Orthorhombic Hf8InGa3C4 from first principles

Hf8InGa3C4 was built from Hf2GaC (P63/mmc; itself a constructed crystal) by replacing 25% of the Ga by In in an ordered pattern.

The geometry is from r2SCAN (VASP, 520 eV cutoff) under symmetry constraints. Values from the machine-learned potential PET-OMat-S follow a separate relaxation.

Computing times, on virtual CPUs of a shared Intel Xeon server
Method | k-points | One run
r2SCAN (VASP) | 9×9×9 | 6.1 min on 16 CPUs
PET-OMat-S | n/a | under 1 s on 1 CPU
One run is the wall time to compute the 16-atom cell from scratch, at fixed geometry with those k-points, plus any analysis of its bands, orbitals and charges, which differs between methods.

The formation energy's elemental references include diamond-cubic C. The density of states is a broadened average over interpolated bands, and can be 20% or more from the value at the Fermi level itself.

Orthorhombic, Imm2 (No. 44), with a = 3.284 Å, b = 28.316 Å, c = 5.682 Å
C 4d (0, 0.3726, 0.000), 4d (0, 0.1269, 0.999)
In 2b (1/2, 0, 0.172)
Ga 2a (0, 0, 0.664), 4d (0, 0.2499, 0.333)
Hf 4d (0, 0.3291, 0.665), 4d (0, 0.1711, 0.667), 4d (0, 0.0844, 0.336), 4d (0, 0.4167, 0.331)

Method | Formation energy (eV/atom) | Volume per atom (Å³) | Density of states within 0.4 eV of E_F (states/eV per atom)
r2SCAN | −0.881 | 16.51 | 0.28
PET-OMat-S | −0.771 | 16.81 | n/a

It has no band gap in r2SCAN, and the states at the Fermi level are mainly Hf d.

At 0 K, PET-OMat-S finds a vibration that is very soft or unstable. Its r2SCAN energy of mixing from Hf2GaC and Hf2InC in the P63/mmc structure is +7 meV/atom.